Relaxed structures from a DFT study of these cases:
- an O vacancy with added 2 H near the interface of amorphous SiO2 on amorphous InGaZnO4 (model 2)
- an O vacancy near the interface of amorphous SiO2 on amorphous InGaZnO4 (model 2)

They can include metastable forms and reference structures, such as a clean host or a free molecule. Learned potentials proposed many of the starting structures, and made any amorphous part.

A periodic cell (Ga20H2In20O149Si35Zn20, charge +2), relaxed in r2SCAN:
246
Lattice="11 0 0 0 11 0 0 0 26.7144" pbc="T T T"
In 0.013 8.995 0.033
In 8.416 5.758 0.069
Zn 9.059 1.125 0.228
O 7.021 1.424 0.19
O 3.55 9.024 0.155
O 7.277 3.915 0.534
Zn 10.777 3.494 0.566
O 6.731 6.876 0.747
Zn 5.897 0.129 0.942
O 6.796 9.441 0.92
O 9.767 10.506 0.979
Ga 2.577 10.476 1.098
Zn 2.694 7.525 1.21
O 9.765 7.772 1.285
Zn 2.42 2.498 1.671
O 3.972 6.211 1.697
O 1.468 9.132 1.81
O 4.259 10.997 1.824
O 9.634 2.405 1.858
O 1.078 4.037 1.984
O 9.102 5.288 2.083
O 1.649 0.813 2.163
In 8.507 9.181 2.234
Zn 10.742 6.506 2.31
Zn 10.6 0.64 2.43
In 7.906 3.406 2.559
In 5.741 6.636 2.585
O 3.549 3.255 2.978
O 1.496 6.78 2.99
In 2.84 5.171 3.142
O 6.639 1.986 3.405
O 7.488 7.613 3.463
Ga 4.606 10.223 3.494
O 8.952 10.792 3.492
O 6.772 5.037 3.636
Ga 1.64 8.55 3.605
In 0.013 3.437 3.651
O 3.541 8.725 3.75
Ga 8.51 5.958 3.796
O 6.397 10.144 3.846
Zn 4.842 2.353 4.03
Zn 1.955 0.775 4.213
O 0.193 1.536 4.332
Ga 7.415 0.633 4.41
O 9.182 4.022 4.402
O 4.447 6.204 4.415
O 10.069 6.721 4.402
O 3.877 0.591 4.514
O 0.969 9.958 4.63
O 1.541 4.521 5.041
Zn 10.074 10.922 5.133
Zn 7.02 8.649 5.178
Ga 5.743 5.099 5.306
Ga 3.749 7.677 5.423
O 4.58 3.599 5.636
O 1.769 7.716 5.606
O 8.665 1.238 5.687
In 0.307 6.104 5.935
O 5.059 8.973 5.99
Ga 2.772 3.567 6.143
O 8.585 9.472 6.059
O 6.659 6.714 6.152
O 6.201 0.937 6.298
O 2.417 1.747 6.394
In 9.049 3.165 6.376
O 7.067 4.186 6.374
Ga 1.212 9.39 6.438
In 4.335 0.059 6.529
O 3.934 6.632 7.016
O 0.01 10.803 6.985
O 9.592 5.242 7.097
Ga 7.793 5.728 7.236
Zn 7.853 0.355 7.326
Zn 6.132 2.685 7.261
O 2.738 9.884 7.311
Ga 0.87 1.411 7.39
O 10.874 2.937 7.435
Zn 5.496 7.681 7.48
Ga 9.579 9.054 7.549
O 2.709 4.093 7.918
O 1.002 6.135 8.072
O 8.028 2.294 8.151
O 8.481 7.452 8.173
Ga 2.907 5.942 8.342
H 7.682 7.981 8.329
O 4.423 0.655 8.628
Zn 10.995 4.481 8.619
O 8.46 10.091 8.718
Zn 3.259 2.429 8.824
O 5.402 3.177 8.984
O 7.156 5.497 9.005
Ga 0.59 7.851 9.012
O 5.527 8.728 9.026
O 1.562 1.27 9.121
In 3.636 9.704 9.205
H 0.857 10.582 9.429
O 2.465 7.823 9.539
Ga 8.558 2.758 9.826
O 4.122 5.848 9.784
Ga 8.753 6.235 9.834
Ga 5.648 4.774 9.856
O 0.434 9.889 9.992
O 9.457 4.461 10.127
O 9.911 1.595 10.248
O 10.329 7.246 10.211
Zn 9.553 10.716 10.174
In 5.318 1.488 10.402
Ga 0.667 2.013 10.544
In 6.848 8.968 10.574
O 3.599 2.618 10.783
O 1.012 3.836 10.787
O 7.318 2.206 11.122
Ga 3.616 7.11 11.146
O 3.445 10.524 11.09
O 7.871 7.149 11.18
O 6.008 10.743 11.342
Ga 2.717 3.92 11.635
O 8.601 9.775 11.616
O 5.91 4.804 11.684
In 1.552 10.155 11.812
Zn 10.561 4.673 11.918
O 5.273 7.936 11.879
O 0.906 1.14 12.13
O 2.968 5.682 12.23
In 9.62 7.987 12.301
O 2.654 8.259 12.323
In 7.48 0.448 12.6
Zn 6.906 3.456 12.658
O 10.746 6.328 12.81
In 6.673 6.418 12.799
In 4.31 9.67 12.872
Zn 1.444 6.996 13.199
O 0.249 9.138 13.267
O 2.574 3.411 13.399
O 6.111 1.968 13.535
O 8.061 4.784 13.518
O 10.319 3.523 13.603
O 8.999 0.786 13.834
O 8.125 7.61 13.836
In 0.907 2.147 13.92
O 2.419 10.479 13.854
O 5.655 10.577 14.155
In 3.446 5.046 14.283
O 5.244 6.226 14.39
Si 1.083 9.86 14.512
Si 9.152 4.155 14.581
Si 5.572 1.082 14.798
O 0.141 0.088 15.028
O 2.141 6.471 15.082
Si 9.492 0.035 15.15
O 4.086 1.524 15.251
O 8.896 9.555 15.292
O 8.288 3.071 15.419
Si 8.12 8.154 15.368
O 3.969 8.246 15.55
O 1.603 2.537 15.748
O 9.818 5.093 15.737
Si 5.25 7.249 15.692
O 1.35 8.858 15.732
O 6.545 8.174 15.776
Si 2.479 7.75 16.049
O 6.563 1.237 16.074
Si 3.121 2.428 16.174
O 3.866 3.983 16.167
O 9.15 0.829 16.498
Si 7.969 1.926 16.512
O 8.843 7.307 16.511
O 5.034 6.242 16.934
Si 9.373 5.897 17.085
Si 4.627 4.762 17.444
O 2.546 7.534 17.625
O 3.136 1.946 17.693
O 5.91 3.927 17.857
O 8.197 5.138 17.891
O 7.989 2.495 18.012
O 10.543 6.202 18.152
O 0.729 0.781 18.426
Si 7.39 3.896 18.528
O 3.613 4.837 18.665
Si 1.993 1.769 18.821
Si 2.567 7.926 19.205
O 1.378 3.19 19.273
O 9.85 9.775 19.267
O 2.976 9.463 19.461
Si 10.838 0.049 19.586
Si 10.839 6.554 19.72
O 1.121 7.528 19.777
O 2.872 1.084 19.997
O 3.644 7.048 20.008
O 7.364 3.92 20.131
Si 3.772 5.456 20.17
O 9.91 1.133 20.376
O 9.672 7.425 20.444
O 0.092 5.147 20.499
Si 2.543 10.601 20.545
Si 9.273 8.987 20.614
O 0.946 10.502 20.648
Si 1.229 3.997 20.67
O 5.224 5.226 20.76
O 2.618 4.756 21.044
O 7.683 9.044 20.974
Si 6.482 4.458 21.384
Si 9.379 0.583 21.817
O 0.963 2.872 21.801
O 7.757 0.533 21.923
O 9.806 9.97 21.851
O 3.18 10.467 21.995
Si 7.228 10.002 22.234
O 5.901 3.229 22.255
O 7.33 5.486 22.263
O 5.639 9.855 22.328
O 10.033 1.498 22.973
Si 4.395 10.596 23.026
Si 0.456 2.249 23.192
O 4.875 1.089 23.394
O 9.618 4.966 23.406
O 8.831 7.388 23.379
Si 8.262 5.869 23.52
Si 5.333 2.61 23.612
O 7.828 9.712 23.726
O 1.392 1.199 24.03
O 3.987 3.362 24.188
O 0.473 3.455 24.259
O 0.951 5.986 24.28
Si 8.874 8.658 24.381
O 3.893 9.905 24.392
Si 10.784 4.879 24.492
O 6.485 2.776 24.76
O 3.225 7.328 24.816
O 10.313 9.174 24.831
O 7.554 5.618 24.925
Si 2.068 6.345 25.391
Si 4.015 8.639 25.369
O 5.595 8.294 25.453
Si 1.231 1.236 25.652
Si 3.492 3.506 25.713
O 8.181 8.167 25.804
O 2.766 4.934 25.927
O 10.25 4.902 26.052
O 10.815 1.798 26.22
O 2.412 2.332 26.256
O 1.557 10.78 26.272
Si 6.394 2.876 26.374
Si 6.751 8.219 26.544
O 1.314 7.113 26.606
O 4.786 3.152 26.68

A periodic cell (Ga20H2In20O149Si35Zn20, charge +2), relaxed in r2SCAN:
246
Lattice="11 0 0 0 11 0 0 0 26.7144" pbc="T T T"
In 8.329 5.676 0.019
O 1.312 6.964 0.058
In 0 9.093 0.073
Zn 9.001 1.131 0.245
O 6.991 1.373 0.202
O 3.572 9.092 0.165
Zn 10.715 3.431 0.547
O 7.246 3.872 0.549
O 6.709 6.845 0.718
O 6.838 9.418 0.925
Zn 5.89 0.069 0.983
O 9.753 10.558 1.03
Ga 2.571 10.533 1.128
Zn 2.766 7.63 1.25
O 9.866 7.835 1.335
Zn 2.384 2.579 1.665
Zn 0.019 6.312 1.677
O 3.97 6.261 1.718
O 9.578 2.404 1.831
O 1.501 9.148 1.815
O 4.253 0.014 1.861
O 1.006 4.137 1.906
O 9.15 5.338 2.027
O 1.642 0.875 2.15
In 8.556 9.198 2.269
Zn 10.575 0.708 2.465
In 7.927 3.456 2.608
In 5.766 6.645 2.582
O 3.471 3.32 3.013
O 1.374 6.752 3.04
In 2.862 5.275 3.217
O 7.496 7.656 3.414
O 6.644 2.042 3.453
Ga 4.574 10.226 3.534
O 6.833 5.094 3.62
Ga 1.563 8.522 3.625
O 8.941 10.801 3.576
In 0.097 3.539 3.673
Ga 8.631 6.058 3.723
O 3.491 8.736 3.772
O 6.38 10.175 3.848
Zn 4.819 2.405 4.013
Zn 1.962 0.808 4.225
O 0.201 1.61 4.28
O 9.258 4.116 4.382
O 4.474 6.257 4.423
O 3.884 0.631 4.519
Ga 7.38 0.67 4.468
O 0.948 9.992 4.606
O 9.872 6.963 4.72
Zn 10.146 0.044 5.143
O 1.549 4.584 5.054
Zn 6.878 8.613 5.119
Ga 5.796 5.149 5.301
H 9.217 8.266 5.388
Ga 3.728 7.725 5.467
O 4.599 3.654 5.62
O 1.734 7.752 5.616
O 8.677 1.237 5.743
O 8.756 9.008 5.909
In 0.279 6.139 5.99
O 5.067 9.016 5.982
O 6.651 6.736 6.144
Ga 2.793 3.613 6.153
O 6.219 0.977 6.293
O 2.42 1.793 6.346
In 9.058 3.231 6.373
O 7.097 4.235 6.36
Ga 1.176 9.44 6.444
In 4.336 0.107 6.544
O 0.035 10.876 6.948
O 3.943 6.696 7.033
O 9.591 5.235 7.127
Zn 6.111 2.782 7.249
Ga 7.8 5.811 7.302
O 2.739 9.895 7.271
Zn 7.851 0.549 7.443
Ga 0.897 1.458 7.386
O 10.898 2.977 7.399
Zn 5.574 7.706 7.505
Ga 9.4 8.794 7.692
O 2.725 4.141 7.912
O 0.995 6.148 8.084
O 8.017 2.396 8.158
O 8.335 7.395 8.32
Ga 2.905 6 8.352
O 4.403 0.659 8.614
Zn 10.978 4.5 8.633
O 8.43 10.138 8.605
Zn 3.272 2.494 8.852
O 5.342 3.153 8.975
O 7.173 5.322 9.047
Ga 0.572 7.864 9.026
O 5.439 8.745 9.03
O 1.581 1.324 9.113
In 3.591 9.716 9.192
H 0.878 10.618 9.399
O 2.453 7.825 9.514
Ga 8.546 2.837 9.846
O 4.117 5.844 9.788
Ga 8.737 6.264 9.817
Ga 5.626 4.741 9.881
O 0.454 9.93 9.965
O 9.489 4.494 10.149
Zn 9.572 10.739 10.084
O 9.9 1.625 10.176
O 10.349 7.27 10.262
In 5.284 1.45 10.412
In 6.915 8.922 10.415
Ga 0.65 2.04 10.533
O 3.606 2.629 10.815
O 1.019 3.854 10.792
O 7.305 2.215 11.104
Ga 3.639 7.112 11.14
O 3.445 10.579 11.07
O 7.868 7.14 11.197
O 6.038 10.692 11.277
O 8.633 9.774 11.507
Ga 2.715 3.937 11.649
O 5.862 4.792 11.717
O 5.277 7.922 11.848
In 1.553 10.186 11.806
Zn 10.569 4.707 11.924
O 0.875 1.16 12.116
O 2.959 5.704 12.233
In 9.62 7.992 12.291
O 2.656 8.285 12.279
In 7.493 0.419 12.532
Zn 6.885 3.451 12.666
In 6.662 6.428 12.79
In 4.341 9.666 12.802
O 10.742 6.337 12.852
Zn 1.446 7.028 13.174
O 0.259 9.144 13.259
O 2.565 3.433 13.412
O 6.115 1.927 13.496
O 8.046 4.786 13.52
O 10.303 3.514 13.591
O 8.975 0.733 13.813
O 8.118 7.63 13.831
O 2.426 10.492 13.832
In 0.902 2.158 13.914
O 5.646 10.549 14.129
In 3.446 5.074 14.278
O 5.243 6.25 14.395
Si 1.095 9.875 14.498
Si 9.14 4.147 14.571
Si 5.574 1.054 14.765
O 0.144 0.102 15.003
Si 9.496 0.015 15.135
O 2.142 6.501 15.067
O 4.099 1.528 15.231
O 8.94 9.526 15.326
O 8.269 3.059 15.401
Si 8.126 8.145 15.371
O 3.977 8.263 15.578
O 1.607 2.521 15.745
O 9.82 5.061 15.742
Si 5.255 7.266 15.701
O 1.364 8.89 15.734
O 6.553 8.186 15.791
O 6.566 1.201 16.044
Si 2.48 7.769 16.044
Si 3.131 2.426 16.154
O 3.863 3.989 16.155
O 9.159 0.826 16.475
Si 7.962 1.903 16.485
O 8.825 7.268 16.509
O 5.038 6.247 16.938
Si 9.377 5.872 17.084
Si 4.633 4.761 17.428
O 2.528 7.522 17.619
O 3.149 1.948 17.677
O 5.918 3.921 17.825
O 8.224 5.103 17.914
O 7.973 2.459 17.993
O 10.549 6.199 18.147
O 0.735 0.782 18.422
Si 7.388 3.862 18.511
O 3.632 4.822 18.663
Si 2.006 1.768 18.803
Si 2.569 7.915 19.194
O 1.388 3.184 19.27
O 9.863 9.773 19.272
O 2.974 9.456 19.445
Si 10.846 0.052 19.582
Si 10.846 6.546 19.713
O 1.132 7.514 19.787
O 2.887 1.08 19.979
O 3.657 7.044 19.993
O 7.337 3.865 20.115
Si 3.781 5.452 20.161
O 9.911 1.13 20.377
O 9.685 7.42 20.446
O 0.092 5.137 20.496
Si 2.553 10.598 20.525
Si 9.291 8.982 20.616
O 0.956 10.512 20.648
Si 1.237 3.996 20.662
O 5.225 5.218 20.776
O 2.621 4.76 21.037
O 7.701 9.032 20.985
Si 6.489 4.439 21.37
Si 9.385 0.578 21.817
O 0.973 2.877 21.805
O 7.764 0.518 21.942
O 9.819 9.968 21.857
O 3.205 10.458 21.969
O 7.38 5.472 22.204
Si 7.248 9.982 22.248
O 5.92 3.23 22.28
O 5.659 9.821 22.348
O 10.033 1.507 22.97
Si 4.406 10.572 23.012
Si 0.459 2.25 23.188
O 4.893 1.062 23.389
O 9.643 4.957 23.406
O 8.86 7.37 23.379
Si 8.278 5.852 23.482
Si 5.343 2.583 23.617
O 7.849 9.688 23.742
O 1.383 1.186 24.026
O 3.987 3.318 24.195
O 0.487 3.451 24.271
O 0.957 5.987 24.366
Si 8.895 8.631 24.39
O 3.871 9.874 24.365
Si 10.79 4.87 24.508
O 6.479 2.743 24.782
O 7.524 5.578 24.86
O 3.19 7.326 24.943
O 10.328 9.158 24.857
Si 4.018 8.653 25.39
Si 2.075 6.289 25.492
O 5.6 8.312 25.463
Si 1.202 1.219 25.643
Si 3.489 3.448 25.716
O 8.196 8.113 25.803
O 2.795 4.881 25.959
O 10.225 4.893 26.063
O 10.774 1.766 26.193
O 2.383 2.304 26.256
O 1.531 10.769 26.285
Si 6.371 2.819 26.395
Si 6.768 8.207 26.544
O 4.764 3.081 26.7

A periodic cell (Ga20H2In20O149Si35Zn20, charge +2), relaxed in r2SCAN:
246
Lattice="11 0 0 0 11 0 0 0 26.7144" pbc="T T T"
O 1.319 6.996 0.054
In 0.001 9.155 0.077
O 7.009 1.404 0.206
O 3.628 9.154 0.157
Zn 9.013 1.192 0.256
Zn 10.738 3.483 0.531
O 7.262 3.897 0.526
O 6.702 6.869 0.7
O 6.865 9.449 0.9
Zn 5.903 0.084 0.954
O 9.761 10.621 1.044
Ga 2.598 10.593 1.111
Zn 2.793 7.689 1.202
O 9.891 7.917 1.362
Zn 2.413 2.636 1.648
O 3.958 6.309 1.691
Zn 0.025 6.38 1.677
O 4.267 0.106 1.836
O 9.604 2.472 1.843
O 1.543 9.188 1.778
O 1.028 4.197 1.882
O 9.15 5.399 1.999
O 1.654 0.935 2.122
In 8.565 9.266 2.288
Zn 10.595 0.755 2.475
In 7.929 3.515 2.601
In 5.747 6.714 2.564
O 3.519 3.384 2.967
O 1.348 6.798 3.088
In 2.861 5.321 3.192
O 7.472 7.725 3.389
O 6.662 2.118 3.469
Ga 4.603 10.328 3.51
In 0.071 3.596 3.623
O 6.826 5.158 3.591
Ga 1.62 8.601 3.582
O 8.962 10.86 3.607
Ga 8.601 6.121 3.688
O 3.554 8.817 3.726
O 6.405 10.258 3.815
Zn 4.836 2.493 4.024
Zn 1.995 0.924 4.179
O 0.228 1.691 4.273
O 9.26 4.194 4.373
O 4.479 6.329 4.389
O 3.897 0.717 4.511
Ga 7.391 0.746 4.495
O 0.978 10.117 4.496
O 9.829 7.08 4.649
O 1.563 4.623 4.994
Zn 6.891 8.685 5.098
Zn 10.174 0.151 5.152
Ga 5.789 5.214 5.285
Ga 3.782 7.817 5.437
H 9.193 8.328 5.434
O 1.78 7.917 5.522
O 4.57 3.75 5.62
In 0.324 6.26 5.749
O 8.703 1.291 5.78
O 8.719 9.034 5.985
O 5.125 9.084 5.985
O 6.668 6.784 6.11
O 6.25 1.045 6.24
Ga 2.778 3.722 6.19
O 7.091 4.265 6.318
Ga 1.282 9.612 6.303
O 2.451 1.9 6.4
In 9.062 3.283 6.397
In 4.375 0.195 6.54
O 0.102 10.927 6.922
O 3.984 6.768 6.985
O 9.565 5.288 7.079
Zn 6.115 2.834 7.232
O 2.801 9.97 7.193
Ga 7.787 5.849 7.273
Ga 0.933 1.514 7.441
Zn 7.836 0.568 7.474
O 10.88 3.016 7.469
Zn 5.62 7.757 7.5
O 1.023 6.361 7.703
Ga 9.3 8.773 7.783
O 2.602 4.34 7.93
O 7.962 2.408 8.18
Ga 2.852 6.257 8.311
Zn 0.106 4.73 8.386
O 8.245 7.368 8.431
O 4.606 0.451 8.605
O 8.323 10.135 8.673
O 5.194 3.147 8.891
Ga 0.41 7.928 8.936
Zn 3.169 2.783 8.954
O 7.055 5.274 8.963
O 1.672 1.465 9.138
In 3.551 9.665 9.148
O 5.336 8.54 9.159
O 2.274 7.906 9.306
Ga 5.521 4.712 9.84
O 4.053 5.899 9.793
Ga 8.578 6.007 9.846
O 10.546 6.366 9.771
Ga 8.48 2.662 9.906
O 9.877 1.464 10.132
Zn 9.579 10.575 10.164
In 5.171 1.367 10.37
In 6.883 8.88 10.427
Ga 0.598 1.962 10.544
O 9.09 4.293 10.531
O 10.931 9.157 10.558
H 10.837 6.35 10.757
O 3.678 2.75 10.873
O 0.923 3.753 10.948
O 3.295 10.585 10.995
O 7.166 2.051 11.105
O 8.041 7.133 11.203
Ga 3.87 6.975 11.308
O 5.866 10.612 11.341
O 5.919 4.836 11.649
O 8.442 9.788 11.62
In 1.459 10.019 11.728
Ga 2.607 3.882 11.752
Zn 10.365 4.512 12.032
O 5.422 7.859 11.974
O 0.805 1.025 12.112
O 2.77 8.218 12.184
O 3.002 5.631 12.321
O 10.858 6.396 12.276
In 9.653 8.15 12.307
In 7.339 0.369 12.613
Zn 6.833 3.411 12.582
In 4.325 9.711 12.724
In 6.809 6.373 12.82
Zn 1.466 7.018 13.121
O 0.363 8.908 13.43
O 2.53 3.375 13.507
O 8.052 4.678 13.541
O 6.097 1.977 13.601
O 10.311 3.451 13.71
O 8.914 0.696 13.827
O 2.429 10.443 13.766
In 0.909 2.039 13.919
O 8.314 7.487 13.883
O 5.634 10.564 14.126
In 3.439 5.036 14.341
O 5.29 6.147 14.386
Si 1.16 9.831 14.541
Si 9.107 4.065 14.646
Si 5.561 1.045 14.825
O 0.138 0.046 14.945
O 2.119 6.535 15.037
Si 9.488 10.98 15.123
O 4.078 1.472 15.296
O 8.965 9.48 15.317
Si 8.2 8.076 15.394
O 8.243 3.012 15.499
O 4.043 8.181 15.578
Si 5.312 7.175 15.675
O 6.609 8.102 15.716
O 1.576 2.417 15.779
O 9.781 5.057 15.754
O 1.506 8.977 15.851
O 6.558 1.126 16.109
Si 2.537 7.755 16.059
Si 3.099 2.383 16.19
O 3.836 3.952 16.188
O 9.174 0.767 16.487
Si 7.957 1.821 16.548
O 8.852 7.264 16.606
O 5.112 6.17 16.931
Si 9.365 5.831 17.13
Si 4.649 4.71 17.449
O 2.594 7.446 17.625
O 3.145 1.949 17.724
O 5.905 3.829 17.86
O 8.198 5.039 17.912
O 7.975 2.377 18.056
O 10.541 6.117 18.194
O 0.723 0.785 18.437
Si 7.384 3.794 18.534
O 3.646 4.828 18.677
Si 1.99 1.767 18.834
Si 2.584 7.898 19.187
O 1.383 3.192 19.289
O 9.838 9.774 19.282
O 2.984 9.445 19.416
Si 10.841 0.038 19.59
Si 10.857 6.537 19.738
O 1.127 7.525 19.747
O 2.86 1.069 20.011
O 3.645 7.04 20.035
O 7.359 3.838 20.136
Si 3.802 5.45 20.176
O 9.931 1.126 20.398
O 9.697 7.419 20.462
Si 2.548 10.568 20.515
O 0.135 5.157 20.555
Si 9.292 8.979 20.633
O 0.952 10.457 20.63
Si 1.262 3.997 20.687
O 5.263 5.237 20.755
O 7.704 9.025 21.005
O 2.664 4.73 21.06
Si 6.514 4.455 21.369
Si 9.394 0.58 21.835
O 0.985 2.87 21.814
O 9.823 9.967 21.873
O 7.773 0.52 21.95
O 3.202 10.413 21.956
O 7.411 5.503 22.176
O 5.93 3.265 22.287
O 5.664 9.835 22.348
Si 7.253 9.987 22.259
O 10.036 1.516 22.986
Si 4.402 10.587 22.992
Si 0.46 2.263 23.198
O 4.867 1.092 23.333
O 9.665 4.981 23.386
O 8.891 7.391 23.376
Si 8.301 5.875 23.462
Si 5.338 2.599 23.605
O 7.848 9.694 23.756
O 1.39 1.205 24.031
O 3.991 3.344 24.186
O 0.498 3.476 24.268
O 0.976 6.017 24.356
Si 8.912 8.648 24.392
O 3.883 9.913 24.362
Si 10.806 4.901 24.494
O 6.475 2.731 24.773
O 7.529 5.588 24.828
O 10.335 9.198 24.86
O 3.203 7.368 24.954
O 5.628 8.344 25.438
Si 4.047 8.692 25.381
Si 2.085 6.323 25.489
Si 1.212 1.255 25.646
Si 3.501 3.482 25.708
O 8.222 8.104 25.802
O 2.809 4.915 25.949
O 10.23 4.933 26.044
O 10.786 1.807 26.196
O 2.395 2.339 26.248
O 1.541 10.802 26.279
Si 6.379 2.84 26.385
Si 6.787 8.23 26.531
O 4.776 3.116 26.689
In 8.323 5.699 26.705

A periodic cell (Ga20H2In20O149Si35Zn20, charge +4), relaxed in HSE06:
246
Lattice="11 0 0 0 11 0 0 0 26.7144" pbc="T T T"
Zn 8.794 1.328 0.089
O 4.611 3.093 0.069
O 1.398 6.893 0.164
In 10.657 9.18 0.164
O 6.782 1.353 0.342
Zn 10.882 3.34 0.574
O 7.13 3.844 0.642
O 6.734 6.798 0.637
O 6.599 9.418 0.699
Ga 2.609 10.28 0.705
O 9.385 10.677 0.882
Zn 3.046 7.538 1.136
Zn 5.672 0.053 1.216
O 3.796 0.373 1.502
Zn 0.213 5.96 1.494
O 3.981 5.997 1.616
O 1.245 9.342 1.563
Zn 2.899 2.089 1.657
O 9.501 2.455 1.661
O 9.228 5.475 1.835
O 9.666 8.2 1.866
O 1.071 4.203 1.987
Zn 10.312 0.725 2.271
In 8.088 9.642 2.252
In 5.747 6.495 2.441
O 1.145 1.367 2.637
In 8.165 3.558 2.805
Ga 8.858 6.92 2.918
O 3.465 8.712 2.879
O 3.58 3.103 3.114
In 2.888 5.052 3.051
O 1.206 6.758 3.178
O 7.218 7.827 3.209
Ga 1.609 8.585 3.201
O 6.258 10.501 3.228
O 6.779 5.024 3.447
O 9.081 10.957 3.623
O 6.934 2.124 3.713
In 0.531 3.049 3.729
Ga 4.564 9.934 3.735
Zn 5.076 2.332 4.019
Zn 2.025 0.573 4.199
O 9.727 3.685 4.327
O 4.378 6.11 4.415
O 3.913 0.526 4.487
O 1.197 9.803 4.49
O 9.47 6.833 4.633
Ga 7.516 0.634 4.716
O 1.814 4.449 4.898
Zn 6.709 8.474 5.04
Ga 6.032 5.15 5.134
In 0.424 6.14 5.106
Zn 10.244 0.011 5.237
O 4.788 8.936 5.315
O 0.706 1.418 5.45
O 4.93 3.768 5.743
Ga 3.818 7.389 5.656
O 1.916 7.497 5.827
O 7.788 9.838 5.754
O 6.669 6.74 5.947
O 8.857 1.216 5.982
Ga 8.538 6.133 6.134
O 6.207 1.184 6.213
Ga 3.137 3.918 6.151
O 7.583 4.444 6.184
Ga 1.389 9.227 6.281
In 9.292 3.201 6.376
In 4.296 0.464 6.592
O 10.227 5.364 6.61
O 10.675 9.69 6.709
O 2.958 2.157 6.795
Ga 8.909 9.293 7.119
Ga 1.128 1.827 7.223
Zn 6.295 3.096 7.223
O 2.789 10.002 7.162
O 4.184 6.822 7.364
O 8.623 7.508 7.446
Zn 7.621 0.691 7.559
O 10.893 3.072 7.706
O 2.576 4.548 7.79
Zn 6.124 7.025 7.863
O 7.969 2.548 8.223
Zn 0.331 4.889 8.178
H 9.168 7.109 8.264
O 4.912 0.272 8.584
O 8.402 10.26 8.579
Ga 2.999 6.233 8.675
Zn 3.203 2.906 8.812
O 5.25 3.123 8.889
In 3.934 9.435 8.886
O 1.6 1.454 8.981
O 1.178 6.418 8.95
O 5.852 8.57 8.957
O 6.714 5.602 9.102
O 9.667 6.447 9.313
H 2.393 0.316 9.713
O 3.176 7.786 9.811
Ga 8.449 2.512 9.969
Ga 5.466 4.572 10.005
Ga 8.219 5.736 10.128
Zn 9.498 10.474 10.121
O 9.865 1.384 10.199
O 3.786 5.341 10.201
Ga 0.104 7.217 10.155
O 2.825 10.623 10.285
In 5.084 1.298 10.368
Ga 0.584 2.012 10.425
O 3.515 2.6 10.736
O 10.856 9.024 10.662
O 8.847 4.136 10.806
In 6.623 8.787 10.776
O 0.931 3.788 10.889
O 7.076 1.858 11.095
Ga 3.716 7.112 11.428
O 7.903 7.082 11.373
Ga 2.713 4.089 11.52
O 8.275 9.784 11.634
O 5.464 10.53 11.6
In 1.462 10.055 11.723
O 5.989 4.7 11.764
Zn 10.441 4.576 11.945
O 0.861 1.06 12.004
O 10.874 6.587 11.964
O 5.325 7.771 12.186
O 2.764 5.854 12.439
O 2.754 8.479 12.406
In 9.485 8.226 12.456
Zn 7.006 3.317 12.63
In 7.166 0.315 12.68
In 6.746 6.246 12.999
Zn 1.373 7.147 13.227
O 2.686 3.444 13.27
In 4.263 9.607 13.306
O 0.294 8.969 13.455
O 6.11 1.973 13.638
In 1.058 2.154 13.744
O 10.435 3.61 13.681
O 8.063 4.637 13.678
O 2.331 10.617 13.807
O 8.763 0.611 13.866
O 8.29 7.409 13.984
In 3.301 5.052 14.367
O 5.669 10.614 14.376
O 5.204 6.107 14.482
Si 1.064 9.943 14.562
Si 9.229 4.095 14.701
O 0.037 0.129 14.949
Si 5.584 1.161 14.936
O 2.023 6.592 15.092
Si 9.402 10.961 15.162
O 4.076 1.578 15.296
O 8.985 9.411 15.31
Si 8.149 8.06 15.476
O 3.979 8.235 15.47
O 1.625 2.635 15.601
O 8.537 2.942 15.566
Si 5.24 7.201 15.708
O 6.536 8.13 15.688
O 9.823 5.154 15.787
O 1.479 9.07 15.833
Si 2.471 7.83 16.07
O 6.537 1.351 16.211
Si 3.086 2.488 16.176
O 3.815 4.045 16.232
O 9.052 0.627 16.573
Si 8.017 1.852 16.633
O 8.703 7.244 16.716
O 4.985 6.306 17.013
Si 9.415 5.877 17.194
Si 4.704 4.772 17.463
O 6.076 3.992 17.621
O 2.588 7.567 17.624
O 3.048 1.962 17.663
O 8.029 2.418 18.128
O 8.394 5.026 18.092
O 10.641 6.285 18.149
O 0.676 0.847 18.423
Si 7.412 3.841 18.546
Si 1.942 1.819 18.818
O 3.856 4.726 18.799
O 1.369 3.262 19.241
Si 2.628 7.946 19.211
O 9.844 9.815 19.255
O 3.019 9.487 19.452
Si 10.823 0.084 19.581
Si 10.892 6.605 19.731
O 1.204 7.53 19.814
O 2.842 1.13 19.969
O 3.728 7.049 19.952
O 7.096 3.839 20.103
Si 3.81 5.475 20.247
O 9.898 1.157 20.385
O 9.734 7.479 20.445
O 0.053 5.183 20.497
Si 2.55 10.638 20.504
Si 1.203 4.054 20.64
Si 9.303 9.025 20.602
O 0.955 10.516 20.604
O 2.561 4.842 21.027
O 7.718 9.047 20.961
O 5.136 5.277 21.084
Si 6.441 4.437 21.446
Si 9.375 0.609 21.821
O 0.943 2.912 21.752
O 9.824 10.004 21.85
O 3.215 10.53 21.941
O 7.762 0.522 21.967
O 7.473 5.459 22.107
Si 7.263 9.979 22.228
O 5.674 9.83 22.291
O 5.983 3.226 22.406
O 10.012 1.563 22.958
Si 4.43 10.576 22.963
Si 0.45 2.289 23.134
O 4.922 1.03 23.442
O 9.618 4.884 23.438
Si 8.296 5.831 23.422
O 8.915 7.331 23.369
Si 5.341 2.556 23.697
O 7.856 9.634 23.717
O 1.365 1.207 23.948
O 3.953 3.263 24.223
O 0.552 3.479 24.231
O 3.896 9.775 24.263
O 0.839 6.047 24.427
Si 8.903 8.59 24.371
Si 10.77 4.839 24.526
O 7.455 5.576 24.752
O 6.402 2.728 24.924
O 3.139 7.237 24.859
O 10.33 9.094 24.898
Si 4.08 8.504 25.19
O 5.626 8.074 25.276
Si 2.021 6.26 25.488
Si 1.126 1.245 25.551
Si 3.395 3.413 25.713
O 8.232 8.096 25.811
O 2.699 4.84 25.912
O 10.699 1.774 26.099
O 10.224 4.811 26.085
O 1.401 10.791 26.176
O 2.296 2.272 26.252
Si 6.74 8.143 26.431
Si 6.223 2.791 26.532
In 8.213 5.443 26.599
O 3.675 8.954 26.71
